V4Rh4Zn3In (I4mm)

V4Rh4Zn3In was built from VRuZn (P4/nmm; itself a constructed crystal) by replacing Ru by Rh, then replacing 25% of the Zn by In in an ordered pattern.

How was it computed?
The geometry is from r2SCAN (our DFT code, 500 eV cutoff) under symmetry constraints. Values from PBEsol (our DFT code), the machine-learned potential PET-MAD-S 1.6 and optPBE-vdW (VASP) follow a separate relaxation.

Computing times, on virtual CPUs of a shared AMD EPYC server
Method | k-points | One run
r2SCAN (our DFT code) | 7×7×7 | 1.8 min on 1 CPU
PBEsol (our DFT code) | 7×7×7 | 76 s on 1 CPU
optPBE-vdW (VASP) | 7×7×7 | not given
PET-MAD-S 1.6 | n/a | under 1 s on 1 CPU
One run is the wall time to compute the 12-atom cell from scratch, at fixed geometry with those k-points, plus any analysis of its bands, orbitals and charges, which differs between methods.

optPBE-vdW is a nonlocal van der Waals functional whose exchange was fitted to molecular dimers. The density of states is a broadened average over interpolated bands, and can be 20% or more from the value at the Fermi level itself.

Where are the atoms?
{"space_group": "I4mm (No. 107)", "abc_angstrom": [4.25, 4.25, 18.748], "angles": [90, 90, 90], "sites": [["V", "2a", 0, 0, 0.7878], ["V", "2a", 0, 0, 0.2884], ["V", "4b", 0, 0.5, 0.2086], ["In", "2a", 0, 0, 0.9573], ["Zn", "2a", 0, 0, 0.4538], ["Zn", "4b", 0, 0.5, 0.0515], ["Rh", "2a", 0, 0, 0.1317], ["Rh", "2a", 0, 0, 0.6323], ["Rh", "4b", 0, 0.5, 0.3643]]}

What does the calculation predict?
Property | r2SCAN | PBEsol | PET-MAD-S 1.6 | optPBE-vdW
Formation energy (eV/atom) | −0.360 | −0.313 | −0.381 | −0.302
Volume per atom (Å³) | 14.11 | 13.89 | 14.22 | 15.11
Density of states within 0.4 eV of E_F (states/eV per atom) | 0.77 | 0.83 | n/a | 0.83

It has no band gap in r2SCAN, and the states at the Fermi level are mainly V d and Rh d.

What is known of its stability?
At 0 K, r2SCAN finds no imaginary vibration at the zone centre, though PBEsol finds it unstable against strain.